Relaxed structures from a DFT study of an adlayer of CH3C on Ir(111)

They can include metastable forms and reference structures, such as a clean host or a free molecule. Learned potentials proposed many of the starting structures, and made any amorphous part.

A slab (C20H30Ir96), relaxed in rev-vdW-DF2 with the first 64 atoms held:
146
Lattice="10.9144 0 0 -5.4572 9.4522 0 0 0 27.5" pbc="T T F"
Ir 1.364 0.788 6
Ir 4.093 0.788 6
Ir 6.822 0.788 6
Ir 9.55 0.788 6
Ir 0 3.151 6
Ir 2.729 3.151 6
Ir 5.457 3.151 6
Ir 8.186 3.151 6
Ir -1.364 5.514 6
Ir 1.364 5.514 6
Ir 4.093 5.514 6
Ir 6.822 5.514 6
Ir -2.729 7.877 6
Ir 0 7.877 6
Ir 2.729 7.877 6
Ir 5.457 7.877 6
Ir 0 0 8.228
Ir 2.729 0 8.228
Ir 5.457 0 8.228
Ir 8.186 0 8.228
Ir -1.364 2.363 8.228
Ir 1.364 2.363 8.228
Ir 4.093 2.363 8.228
Ir 6.822 2.363 8.228
Ir -2.729 4.726 8.228
Ir 0 4.726 8.228
Ir 2.729 4.726 8.228
Ir 5.457 4.726 8.228
Ir -4.093 7.089 8.228
Ir -1.364 7.089 8.228
Ir 1.364 7.089 8.228
Ir 4.093 7.089 8.228
Ir 0 1.575 10.456
Ir 2.729 1.575 10.456
Ir 5.457 1.575 10.456
Ir 8.186 1.575 10.456
Ir -1.364 3.938 10.456
Ir 1.364 3.938 10.456
Ir 4.093 3.938 10.456
Ir 6.822 3.938 10.456
Ir -2.729 6.301 10.456
Ir 0 6.301 10.456
Ir 2.729 6.301 10.456
Ir 5.457 6.301 10.456
Ir -4.093 8.665 10.456
Ir -1.364 8.665 10.456
Ir 1.364 8.665 10.456
Ir 4.093 8.665 10.456
Ir 1.364 0.788 12.684
Ir 4.093 0.788 12.684
Ir 6.822 0.788 12.684
Ir 9.55 0.788 12.684
Ir 0 3.151 12.684
Ir 2.729 3.151 12.684
Ir 5.457 3.151 12.684
Ir 8.186 3.151 12.684
Ir -1.364 5.514 12.684
Ir 1.364 5.514 12.684
Ir 4.093 5.514 12.684
Ir 6.822 5.514 12.684
Ir -2.729 7.877 12.684
Ir 0 7.877 12.684
Ir 2.729 7.877 12.684
Ir 5.457 7.877 12.684
Ir 0.003 0.003 14.917
Ir -1.36 2.379 14.903
Ir 1.375 2.377 14.907
Ir 4.103 2.361 14.887
Ir 6.827 2.357 14.9
Ir -2.718 4.731 14.882
Ir 0.001 4.726 14.886
Ir 2.719 4.73 14.867
Ir 5.456 4.725 14.896
Ir -4.079 7.082 14.9
Ir -1.364 7.083 14.889
Ir 1.349 7.074 14.936
Ir 4.096 7.084 14.92
Ir -2.711 9.441 14.907
Ir 0 9.439 14.869
Ir 2.724 9.45 14.913
Ir 2.682 1.533 17.091
Ir 8.284 1.556 17.114
Ir 5.497 6.368 17.118
Ir 5.476 1.586 17.177
Ir -1.365 3.907 17.228
Ir 1.402 3.935 17.213
Ir 4.126 3.922 17.182
Ir 6.792 3.907 17.175
Ir -2.746 6.298 17.228
Ir 2.74 6.3 17.224
Ir 1.393 8.649 17.225
Ir -1.332 8.675 17.216
Ir 0.035 1.579 17.314
Ir -0.019 6.276 17.347
Ir -4.074 8.67 17.322
Ir 4.093 8.648 17.462
C 5.512 0.057 18.489
C 5.444 3.123 18.515
C 0.018 4.615 18.539
C 2.816 4.717 18.492
C 8.103 4.67 18.481
C -1.442 7.142 18.538
C 1.51 0.857 18.552
C 9.49 0.948 18.584
C 5.575 7.71 18.592
C 2.61 7.783 18.596
C 5.59 0.14 19.968
C 1.718 0.977 20.02
C 5.374 3.084 19.996
C 0.047 4.361 20.014
C 7.923 4.563 19.953
C 2.929 4.74 19.97
C -1.644 7.289 20.014
C 9.352 1.181 20.052
C 5.708 7.483 20.061
C 2.489 7.717 20.073
H 7.872 3.505 20.241
H 6.981 5.045 20.244
H 2.663 0.492 20.31
H 6.462 0.742 20.251
H 8.297 1.316 20.335
H 1.795 2.036 20.309
H -1.021 2.088 20.344
H 4.465 2.559 20.317
H 0.848 3.66 20.261
H 3.887 5.192 20.251
H 1.563 7.186 20.342
H -4.15 7.495 20.349
H -1.839 8.334 20.267
H 4.701 0.619 20.401
H 6.23 2.565 20.438
H 2.9 3.73 20.401
H -0.875 3.892 20.354
H 5.351 4.085 20.436
H 2.148 5.329 20.447
H 5.294 6.505 20.353
H -2.517 6.734 20.353
H 0.251 8.62 20.442
H 3.323 7.181 20.533
H 2.445 8.71 20.529
H 0.917 0.526 20.62
H -2.205 5.017 20.552
H 0.194 5.269 20.619
H -0.788 6.95 20.617
H 9.75 0.358 20.663
H 5.2 8.245 20.669

A slab (C20H30Ir96), relaxed in rev-vdW-DF2 with the first 64 atoms held:
146
Lattice="10.9144 0 0 -5.4572 9.4522 0 0 0 27.5" pbc="T T F"
Ir 1.364 0.788 6
Ir 4.093 0.788 6
Ir 6.822 0.788 6
Ir 9.55 0.788 6
Ir 0 3.151 6
Ir 2.729 3.151 6
Ir 5.457 3.151 6
Ir 8.186 3.151 6
Ir -1.364 5.514 6
Ir 1.364 5.514 6
Ir 4.093 5.514 6
Ir 6.822 5.514 6
Ir -2.729 7.877 6
Ir 0 7.877 6
Ir 2.729 7.877 6
Ir 5.457 7.877 6
Ir 0 0 8.228
Ir 2.729 0 8.228
Ir 5.457 0 8.228
Ir 8.186 0 8.228
Ir -1.364 2.363 8.228
Ir 1.364 2.363 8.228
Ir 4.093 2.363 8.228
Ir 6.822 2.363 8.228
Ir -2.729 4.726 8.228
Ir 0 4.726 8.228
Ir 2.729 4.726 8.228
Ir 5.457 4.726 8.228
Ir -4.093 7.089 8.228
Ir -1.364 7.089 8.228
Ir 1.364 7.089 8.228
Ir 4.093 7.089 8.228
Ir 0 1.575 10.456
Ir 2.729 1.575 10.456
Ir 5.457 1.575 10.456
Ir 8.186 1.575 10.456
Ir -1.364 3.938 10.456
Ir 1.364 3.938 10.456
Ir 4.093 3.938 10.456
Ir 6.822 3.938 10.456
Ir -2.729 6.301 10.456
Ir 0 6.301 10.456
Ir 2.729 6.301 10.456
Ir 5.457 6.301 10.456
Ir -4.093 8.665 10.456
Ir -1.364 8.665 10.456
Ir 1.364 8.665 10.456
Ir 4.093 8.665 10.456
Ir 1.364 0.788 12.684
Ir 4.093 0.788 12.684
Ir 6.822 0.788 12.684
Ir 9.55 0.788 12.684
Ir 0 3.151 12.684
Ir 2.729 3.151 12.684
Ir 5.457 3.151 12.684
Ir 8.186 3.151 12.684
Ir -1.364 5.514 12.684
Ir 1.364 5.514 12.684
Ir 4.093 5.514 12.684
Ir 6.822 5.514 12.684
Ir -2.729 7.877 12.684
Ir 0 7.877 12.684
Ir 2.729 7.877 12.684
Ir 5.457 7.877 12.684
Ir 0.004 0.002 14.894
Ir 5.467 0 14.893
Ir 8.197 -0.001 14.902
Ir 1.368 2.354 14.885
Ir 4.107 2.368 14.865
Ir 6.824 2.388 14.939
Ir 9.542 2.37 14.869
Ir -2.727 4.734 14.912
Ir -0.017 4.711 14.917
Ir 2.745 4.711 14.904
Ir 5.464 4.728 14.886
Ir -4.082 7.077 14.898
Ir -1.372 7.089 14.888
Ir 1.361 7.083 14.91
Ir 4.109 7.074 14.902
Ir -2.718 9.444 14.906
Ir 1.377 3.991 17.102
Ir -1.295 8.621 17.089
Ir 4.069 8.588 17.127
Ir 5.485 1.525 17.206
Ir 0.025 1.557 17.192
Ir 2.72 1.55 17.173
Ir 8.187 1.557 17.241
Ir 4.096 3.893 17.201
Ir 5.453 6.312 17.218
Ir -4.117 8.71 17.202
Ir -1.36 3.879 17.254
Ir 6.825 3.97 17.32
Ir 0.036 6.277 17.254
Ir 2.709 6.289 17.301
Ir 1.418 8.689 17.343
Ir -2.681 6.344 17.405
C 1.385 0.821 18.524
C 4.075 2.273 18.474
C 9.593 2.256 18.518
C 5.347 4.757 18.523
C 1.342 5.374 18.541
C 6.724 7.217 18.536
C -1.183 7.263 18.535
C 6.817 0.85 18.579
C -2.679 4.676 18.593
C 2.867 7.873 18.562
C 1.404 0.926 20.003
C 4.071 2.145 19.952
C 9.623 2.089 19.992
C 5.072 4.866 19.991
C 1.288 5.112 20.006
C -4.284 7.44 20.002
C -0.959 7.529 19.985
C 3.03 7.812 20.047
C 6.794 0.935 20.061
C -2.572 4.688 20.082
H 0.075 7.884 20.097
H 9.762 1.024 20.218
H 4.026 1.082 20.219
H 4.092 4.442 20.22
H 0.434 4.453 20.222
H 5.687 7.954 20.231
H 1.391 1.983 20.303
H 2.198 4.59 20.342
H 5.021 5.907 20.299
H 3.507 6.867 20.33
H -3.465 8.073 20.345
H 2.304 0.475 20.433
H 6.725 1.987 20.376
H 4.972 2.55 20.409
H 3.211 2.651 20.409
H -1.537 4.52 20.404
H -1.616 8.328 20.362
H 3.664 8.628 20.427
H 0.549 0.434 20.473
H 5.933 0.402 20.485
H 7.696 0.524 20.514
H 8.698 2.394 20.475
H -0.469 2.645 20.462
H -2.873 5.647 20.502
H 7.714 3.922 20.554
H 5.813 4.368 20.633
H 1.176 6.017 20.619
H 6.658 6.539 20.615
H -1.085 6.648 20.63
H 2.071 7.86 20.582

A slab (C22H33Ir96), relaxed in rev-vdW-DF2 with the first 64 atoms held:
151
Lattice="10.9144 0 0 -5.4572 9.4522 0 0 0 27.5" pbc="T T F"
Ir 1.364 0.788 6
Ir 4.093 0.788 6
Ir 6.822 0.788 6
Ir 9.55 0.788 6
Ir 0 3.151 6
Ir 2.729 3.151 6
Ir 5.457 3.151 6
Ir 8.186 3.151 6
Ir -1.364 5.514 6
Ir 1.364 5.514 6
Ir 4.093 5.514 6
Ir 6.822 5.514 6
Ir -2.729 7.877 6
Ir 0 7.877 6
Ir 2.729 7.877 6
Ir 5.457 7.877 6
Ir 0 0 8.228
Ir 2.729 0 8.228
Ir 5.457 0 8.228
Ir 8.186 0 8.228
Ir -1.364 2.363 8.228
Ir 1.364 2.363 8.228
Ir 4.093 2.363 8.228
Ir 6.822 2.363 8.228
Ir -2.729 4.726 8.228
Ir 0 4.726 8.228
Ir 2.729 4.726 8.228
Ir 5.457 4.726 8.228
Ir -4.093 7.089 8.228
Ir -1.364 7.089 8.228
Ir 1.364 7.089 8.228
Ir 4.093 7.089 8.228
Ir 0 1.575 10.456
Ir 2.729 1.575 10.456
Ir 5.457 1.575 10.456
Ir 8.186 1.575 10.456
Ir -1.364 3.938 10.456
Ir 1.364 3.938 10.456
Ir 4.093 3.938 10.456
Ir 6.822 3.938 10.456
Ir -2.729 6.301 10.456
Ir 0 6.301 10.456
Ir 2.729 6.301 10.456
Ir 5.457 6.301 10.456
Ir -4.093 8.665 10.456
Ir -1.364 8.665 10.456
Ir 1.364 8.665 10.456
Ir 4.093 8.665 10.456
Ir 1.364 0.788 12.684
Ir 4.093 0.788 12.684
Ir 6.822 0.788 12.684
Ir 9.55 0.788 12.684
Ir 0 3.151 12.684
Ir 2.729 3.151 12.684
Ir 5.457 3.151 12.684
Ir 8.186 3.151 12.684
Ir -1.364 5.514 12.684
Ir 1.364 5.514 12.684
Ir 4.093 5.514 12.684
Ir 6.822 5.514 12.684
Ir -2.729 7.877 12.684
Ir 0 7.877 12.684
Ir 2.729 7.877 12.684
Ir 5.457 7.877 12.684
Ir -1.361 2.356 14.916
Ir 1.369 2.358 14.906
Ir 4.085 2.372 14.904
Ir 6.823 2.361 14.895
Ir -2.729 4.731 14.914
Ir 0.015 4.73 14.919
Ir 2.723 4.735 14.887
Ir 5.451 4.748 14.923
Ir -1.359 7.083 14.88
Ir 1.384 7.092 14.89
Ir 4.087 7.085 14.9
Ir 6.816 7.084 14.86
Ir -2.723 9.442 14.895
Ir 0.022 9.449 14.894
Ir 5.445 9.438 14.918
Ir 2.735 9.451 14.873
Ir -1.298 8.703 17.099
Ir 8.212 1.615 17.196
Ir 1.372 3.881 17.213
Ir 4.09 3.92 17.204
Ir 6.78 3.875 17.249
Ir -2.686 6.305 17.172
Ir 5.515 6.31 17.188
Ir -0.017 6.354 17.185
Ir -4.073 8.635 17.232
Ir 1.398 8.728 17.222
Ir 4.104 8.689 17.219
Ir 0.085 1.54 17.272
Ir 5.407 1.577 17.294
Ir 2.712 6.264 17.332
Ir 2.747 1.483 17.39
Ir -1.35 3.95 17.364
C 8.25 0.11 18.504
C 2.707 4.596 18.527
C -1.333 5.659 18.537
C -4.005 7.037 18.499
C 4.169 7.097 18.492
C 1.257 7.181 18.513
C 1.357 0.642 18.607
C 4.171 0.595 18.573
C 0.079 3.103 18.567
C 8.129 3.131 18.562
C 5.38 3.176 18.557
C 8.383 0.338 19.97
C 4.314 0.362 20.043
C 0.1 2.943 20.041
C 5.209 3.179 20.03
C 8.014 3.265 20.039
C 2.587 4.472 19.998
C -1.209 5.802 20.004
C -3.867 6.887 19.97
C 4.231 7.006 19.976
C 1.132 7.398 19.977
C 1.344 0.411 20.079
H 9.093 1.154 20.118
H 6.952 5.828 20.244
H 0.174 7.868 20.18
H 5.377 0.385 20.317
H 4.181 2.923 20.265
H 2.59 3.412 20.269
H 7.451 4.169 20.285
H 1.633 4.875 20.344
H -0.236 5.445 20.334
H 4.8 6.121 20.279
H -1.238 6.858 20.281
H -2.885 7.23 20.289
H -1.539 8.828 20.326
H -3.492 9.007 20.316
H 0.323 0.202 20.435
H 7.425 0.636 20.423
H -0.511 2.097 20.363
H 1.101 2.73 20.387
H 3.246 6.925 20.433
H 4.723 7.88 20.412
H 1.874 8.087 20.353
H 7.486 2.437 20.497
H 8.97 3.327 20.549
H 5.42 4.168 20.468
H 3.315 8.954 20.55
H 5.819 2.44 20.552
H -0.222 3.82 20.603
H 3.386 4.944 20.569
H -1.975 5.295 20.589
H 1.199 6.502 20.599
H 6.335 7.44 20.571
H 3.796 1.101 20.666
H 1.747 1.232 20.68

A slab (C22H33Ir96), relaxed in rev-vdW-DF2 with the first 64 atoms held:
151
Lattice="10.9144 0 0 -5.4572 9.4522 0 0 0 27.5" pbc="T T F"
Ir 1.364 0.788 6
Ir 4.093 0.788 6
Ir 6.822 0.788 6
Ir 9.55 0.788 6
Ir 0 3.151 6
Ir 2.729 3.151 6
Ir 5.457 3.151 6
Ir 8.186 3.151 6
Ir -1.364 5.514 6
Ir 1.364 5.514 6
Ir 4.093 5.514 6
Ir 6.822 5.514 6
Ir -2.729 7.877 6
Ir 0 7.877 6
Ir 2.729 7.877 6
Ir 5.457 7.877 6
Ir 0 0 8.228
Ir 2.729 0 8.228
Ir 5.457 0 8.228
Ir 8.186 0 8.228
Ir -1.364 2.363 8.228
Ir 1.364 2.363 8.228
Ir 4.093 2.363 8.228
Ir 6.822 2.363 8.228
Ir -2.729 4.726 8.228
Ir 0 4.726 8.228
Ir 2.729 4.726 8.228
Ir 5.457 4.726 8.228
Ir -4.093 7.089 8.228
Ir -1.364 7.089 8.228
Ir 1.364 7.089 8.228
Ir 4.093 7.089 8.228
Ir 0 1.575 10.456
Ir 2.729 1.575 10.456
Ir 5.457 1.575 10.456
Ir 8.186 1.575 10.456
Ir -1.364 3.938 10.456
Ir 1.364 3.938 10.456
Ir 4.093 3.938 10.456
Ir 6.822 3.938 10.456
Ir -2.729 6.301 10.456
Ir 0 6.301 10.456
Ir 2.729 6.301 10.456
Ir 5.457 6.301 10.456
Ir -4.093 8.665 10.456
Ir -1.364 8.665 10.456
Ir 1.364 8.665 10.456
Ir 4.093 8.665 10.456
Ir 1.364 0.788 12.684
Ir 4.093 0.788 12.684
Ir 6.822 0.788 12.684
Ir 9.55 0.788 12.684
Ir 0 3.151 12.684
Ir 2.729 3.151 12.684
Ir 5.457 3.151 12.684
Ir 8.186 3.151 12.684
Ir -1.364 5.514 12.684
Ir 1.364 5.514 12.684
Ir 4.093 5.514 12.684
Ir 6.822 5.514 12.684
Ir -2.729 7.877 12.684
Ir 0 7.877 12.684
Ir 2.729 7.877 12.684
Ir 5.457 7.877 12.684
Ir 5.458 0.002 14.863
Ir -1.364 2.365 14.928
Ir 1.372 2.357 14.924
Ir 4.083 2.372 14.907
Ir 6.823 2.366 14.891
Ir -2.725 4.732 14.918
Ir 0.019 4.724 14.924
Ir 2.725 4.733 14.885
Ir 5.455 4.748 14.924
Ir -1.361 7.077 14.877
Ir 1.384 7.094 14.87
Ir 4.094 7.076 14.89
Ir 6.817 7.09 14.869
Ir -5.455 9.449 14.933
Ir -2.73 9.446 14.894
Ir 2.741 9.451 14.884
Ir -1.308 8.708 17.088
Ir 1.37 8.698 17.071
Ir 1.379 3.873 17.216
Ir 4.101 3.911 17.195
Ir 6.799 3.86 17.223
Ir -2.671 6.302 17.184
Ir 5.534 6.307 17.194
Ir 0.001 6.357 17.172
Ir 4.076 8.662 17.214
Ir 5.445 1.56 17.278
Ir 8.21 1.576 17.257
Ir 2.731 6.278 17.3
Ir -4.041 8.624 17.269
Ir 0.021 1.506 17.448
Ir 2.746 1.488 17.394
Ir -1.331 3.972 17.394
C 5.399 3.17 18.537
C 2.728 4.612 18.511
C -1.294 5.692 18.547
C -3.987 7.027 18.521
C 4.174 7.091 18.488
C 1.298 7.258 18.45
C 4.205 0.599 18.562
C 9.386 0.642 18.6
C 0.114 3.176 18.623
C 8.13 3.157 18.564
C 1.432 0.619 18.659
C 1.279 7.578 19.901
C 4.387 0.394 20.033
C 9.003 0.561 20.042
C 5.258 3.189 20.012
C 8.065 3.301 20.044
C 2.671 4.558 19.989
C -1.079 5.888 20
C -3.787 6.885 19.987
C 4.314 7.022 19.963
C 1.456 0.438 20.138
H 7.906 0.567 20.088
C 0.223 3.071 20.099
H 2.036 8.326 20.122
H -1.13 6.953 20.24
H -2.791 7.236 20.247
H 0.323 8.019 20.166
H 5.454 0.464 20.283
H 4.235 2.936 20.274
H 2.671 3.519 20.327
H 7.497 4.199 20.303
H -0.063 5.593 20.258
H 7.056 5.828 20.275
H 4.861 6.12 20.253
H 4.904 7.866 20.315
H -1.425 8.854 20.347
H 1.242 2.834 20.367
H 5.478 4.184 20.429
H 1.753 5.014 20.37
H -3.369 9.048 20.401
H 0.451 0.239 20.534
H -0.362 2.247 20.495
H 5.885 2.459 20.525
H 7.576 2.463 20.538
H -1.867 3.404 20.494
H 3.514 5.028 20.484
H 3.368 7.036 20.503
H 1.442 6.732 20.581
H 6.451 7.437 20.631
H 3.896 9.12 20.556
H 3.858 1.125 20.654
H 1.86 1.294 20.687
H 9.319 1.401 20.66
H -0.042 3.966 20.66
H -1.775 5.366 20.662

A slab (C22H33Ir96), relaxed in rev-vdW-DF2 with the first 64 atoms held:
151
Lattice="10.9144 0 0 -5.4572 9.4522 0 0 0 27.5" pbc="T T F"
Ir 1.364 0.788 6
Ir 4.093 0.788 6
Ir 6.822 0.788 6
Ir 9.55 0.788 6
Ir 0 3.151 6
Ir 2.729 3.151 6
Ir 5.457 3.151 6
Ir 8.186 3.151 6
Ir -1.364 5.514 6
Ir 1.364 5.514 6
Ir 4.093 5.514 6
Ir 6.822 5.514 6
Ir -2.729 7.877 6
Ir 0 7.877 6
Ir 2.729 7.877 6
Ir 5.457 7.877 6
Ir 0 0 8.228
Ir 2.729 0 8.228
Ir 5.457 0 8.228
Ir 8.186 0 8.228
Ir -1.364 2.363 8.228
Ir 1.364 2.363 8.228
Ir 4.093 2.363 8.228
Ir 6.822 2.363 8.228
Ir -2.729 4.726 8.228
Ir 0 4.726 8.228
Ir 2.729 4.726 8.228
Ir 5.457 4.726 8.228
Ir -4.093 7.089 8.228
Ir -1.364 7.089 8.228
Ir 1.364 7.089 8.228
Ir 4.093 7.089 8.228
Ir 0 1.575 10.456
Ir 2.729 1.575 10.456
Ir 5.457 1.575 10.456
Ir 8.186 1.575 10.456
Ir -1.364 3.938 10.456
Ir 1.364 3.938 10.456
Ir 4.093 3.938 10.456
Ir 6.822 3.938 10.456
Ir -2.729 6.301 10.456
Ir 0 6.301 10.456
Ir 2.729 6.301 10.456
Ir 5.457 6.301 10.456
Ir -4.093 8.665 10.456
Ir -1.364 8.665 10.456
Ir 1.364 8.665 10.456
Ir 4.093 8.665 10.456
Ir 1.364 0.788 12.684
Ir 4.093 0.788 12.684
Ir 6.822 0.788 12.684
Ir 9.55 0.788 12.684
Ir 0 3.151 12.684
Ir 2.729 3.151 12.684
Ir 5.457 3.151 12.684
Ir 8.186 3.151 12.684
Ir -1.364 5.514 12.684
Ir 1.364 5.514 12.684
Ir 4.093 5.514 12.684
Ir 6.822 5.514 12.684
Ir -2.729 7.877 12.684
Ir 0 7.877 12.684
Ir 2.729 7.877 12.684
Ir 5.457 7.877 12.684
Ir 8.191 0.001 14.901
Ir 1.369 2.347 14.864
Ir -1.34 2.35 14.893
Ir 4.09 2.363 14.917
Ir 6.824 2.363 14.908
Ir -2.728 4.741 14.905
Ir 0.017 4.725 14.871
Ir 2.73 4.711 14.915
Ir 5.462 4.728 14.905
Ir -4.09 7.091 14.868
Ir -1.369 7.089 14.864
Ir 1.357 7.091 14.916
Ir 4.099 7.09 14.926
Ir -2.744 9.435 14.931
Ir -0.005 9.444 14.919
Ir 5.453 9.443 14.884
Ir -1.392 3.912 17.043
Ir 0.024 1.56 17.222
Ir 2.762 1.558 17.192
Ir 1.368 3.914 17.159
Ir -2.703 6.307 17.212
Ir 0.013 6.271 17.166
Ir 5.481 6.276 17.209
Ir -1.343 8.65 17.196
Ir 8.219 1.637 17.278
Ir 4.176 3.953 17.287
Ir -4.14 8.633 17.268
Ir 1.425 8.725 17.271
Ir 4.063 8.669 17.273
Ir 5.447 1.556 17.408
Ir 6.87 3.943 17.36
Ir 2.707 6.277 17.363
C 10.857 0.011 18.543
C 1.415 2.382 18.475
C 8.392 3.278 18.537
C 1.211 5.381 18.527
C 6.833 7.027 18.52
C -1.284 7.077 18.486
C 3.969 0.672 18.555
C 6.947 0.809 18.59
C 5.471 3.185 18.639
C 4.185 5.535 18.556
C 2.711 7.898 18.599
C 10.731 0.005 20.03
C 3.852 0.523 20.025
C 7.253 0.953 20.038
C 1.513 2.342 19.952
C 8.731 3.549 19.965
H -1.697 4.529 20.002
C 1.054 5.145 19.984
C 4.35 5.674 20.017
C -3.983 6.991 20.003
C -1.096 7.071 19.958
C 5.318 3.111 20.13
H 0.202 4.476 20.128
C 2.429 7.784 20.07
H 8.273 0.615 20.223
H -0.097 7.458 20.173
H -2.482 9.351 20.24
H 1.706 1.334 20.294
H 7.244 1.996 20.311
H 2.359 2.952 20.293
H 5.32 5.303 20.324
H 7.379 6.046 20.348
H 4.327 6.727 20.285
H 1.413 8.122 20.273
H 10.203 0.903 20.381
H -1.479 2.801 20.363
H 4.31 3.41 20.432
H 1.928 4.647 20.404
H -1.178 6.069 20.388
H 2.482 6.759 20.399
H -3.371 7.817 20.364
H 4.705 8.586 20.358
H 4.731 0.028 20.453
H 5.452 2.104 20.499
H 0.606 2.688 20.463
H 5.981 7.122 20.507
H -1.777 7.694 20.52
H 3.699 1.459 20.558
H 3.591 5.163 20.623
H 0.868 6.024 20.594
H -4.688 9.404 20.566
H 6.579 0.43 20.732
H 7.877 3.61 20.657
H 6.028 3.742 20.681
H 3.078 8.352 20.743

A slab (C22H33Ir96), relaxed in rev-vdW-DF2 with the first 64 atoms held:
151
Lattice="10.9144 0 0 -5.4572 9.4522 0 0 0 27.5" pbc="T T F"
Ir 1.364 0.788 6
Ir 4.093 0.788 6
Ir 6.822 0.788 6
Ir 9.55 0.788 6
Ir 0 3.151 6
Ir 2.729 3.151 6
Ir 5.457 3.151 6
Ir 8.186 3.151 6
Ir -1.364 5.514 6
Ir 1.364 5.514 6
Ir 4.093 5.514 6
Ir 6.822 5.514 6
Ir -2.729 7.877 6
Ir 0 7.877 6
Ir 2.729 7.877 6
Ir 5.457 7.877 6
Ir 0 0 8.228
Ir 2.729 0 8.228
Ir 5.457 0 8.228
Ir 8.186 0 8.228
Ir -1.364 2.363 8.228
Ir 1.364 2.363 8.228
Ir 4.093 2.363 8.228
Ir 6.822 2.363 8.228
Ir -2.729 4.726 8.228
Ir 0 4.726 8.228
Ir 2.729 4.726 8.228
Ir 5.457 4.726 8.228
Ir -4.093 7.089 8.228
Ir -1.364 7.089 8.228
Ir 1.364 7.089 8.228
Ir 4.093 7.089 8.228
Ir 0 1.575 10.456
Ir 2.729 1.575 10.456
Ir 5.457 1.575 10.456
Ir 8.186 1.575 10.456
Ir -1.364 3.938 10.456
Ir 1.364 3.938 10.456
Ir 4.093 3.938 10.456
Ir 6.822 3.938 10.456
Ir -2.729 6.301 10.456
Ir 0 6.301 10.456
Ir 2.729 6.301 10.456
Ir 5.457 6.301 10.456
Ir -4.093 8.665 10.456
Ir -1.364 8.665 10.456
Ir 1.364 8.665 10.456
Ir 4.093 8.665 10.456
Ir 1.364 0.788 12.684
Ir 4.093 0.788 12.684
Ir 6.822 0.788 12.684
Ir 9.55 0.788 12.684
Ir 0 3.151 12.684
Ir 2.729 3.151 12.684
Ir 5.457 3.151 12.684
Ir 8.186 3.151 12.684
Ir -1.364 5.514 12.684
Ir 1.364 5.514 12.684
Ir 4.093 5.514 12.684
Ir 6.822 5.514 12.684
Ir -2.729 7.877 12.684
Ir 0 7.877 12.684
Ir 2.729 7.877 12.684
Ir 5.457 7.877 12.684
Ir 0.001 0.002 14.914
Ir 5.459 0 14.885
Ir 8.185 0.006 14.917
Ir -1.36 2.377 14.904
Ir 1.376 2.382 14.91
Ir 4.098 2.381 14.877
Ir 6.824 2.388 14.912
Ir -2.722 4.731 14.871
Ir -0.001 4.726 14.875
Ir 2.735 4.728 14.886
Ir 5.456 4.723 14.895
Ir -1.361 7.086 14.855
Ir 1.356 7.076 14.926
Ir 4.098 7.086 14.943
Ir 6.825 7.077 14.919
Ir -2.728 9.446 14.887
Ir 2.711 1.495 17.147
Ir 5.492 1.505 17.142
Ir -1.341 8.611 17.072
Ir -1.352 3.901 17.195
Ir 1.36 3.936 17.169
Ir 6.867 3.955 17.189
Ir -2.687 6.34 17.232
Ir 2.715 6.341 17.202
Ir 0.022 1.556 17.264
Ir 8.199 1.559 17.252
Ir 4.111 3.881 17.283
Ir 0.011 6.287 17.334
Ir 5.488 6.291 17.264
Ir -4.096 8.629 17.31
Ir 1.371 8.648 17.303
Ir 4.103 8.645 17.495
C 4.097 2.161 18.448
C 1.453 0.782 18.543
C 6.763 0.83 18.536
C 0.013 4.593 18.524
C -2.699 4.739 18.477
C 5.516 4.691 18.528
C 2.696 4.755 18.457
C -1.331 7.25 18.517
C 9.563 0.971 18.613
C 5.552 7.743 18.642
C 2.624 7.771 18.633
C 4.002 1.93 19.907
C 2.666 4.92 19.924
C -2.676 4.972 19.944
C 1.483 0.693 20.025
C 6.674 0.967 20.009
C 0.022 4.198 19.975
C 5.57 4.418 20
C -1.264 7.584 19.974
H 3.923 0.854 20.075
C 9.562 1.364 20.06
C 5.527 7.566 20.12
C 2.47 7.774 20.114
H -0.743 8.544 20.08
H 8.769 2.096 20.246
H 0.84 3.495 20.153
H 6.3 3.631 20.188
H -0.89 3.673 20.226
H -1.733 5.404 20.241
H 1.813 5.527 20.21
H 3.557 5.454 20.247
H 7.485 5.712 20.212
H -0.418 1.844 20.329
H 6.595 2.026 20.278
H 3.108 2.39 20.321
H 2.326 0.084 20.369
H 0.592 0.217 20.403
H 5.812 0.435 20.422
H 4.625 4.063 20.383
H 4.94 6.683 20.369
H -2.265 7.689 20.42
H 1.413 7.662 20.398
H 1.538 1.67 20.523
H 4.838 2.281 20.496
H 2.621 3.99 20.5
H 6.538 7.435 20.537
H 2.839 8.701 20.543
H 7.532 0.604 20.55
H 8.084 4.069 20.557
H 5.859 5.255 20.632
H -0.698 6.86 20.581
H 3.041 7.007 20.627
H 0.13 5.024 20.696
H 5.044 8.385 20.664
H 9.429 0.538 20.776
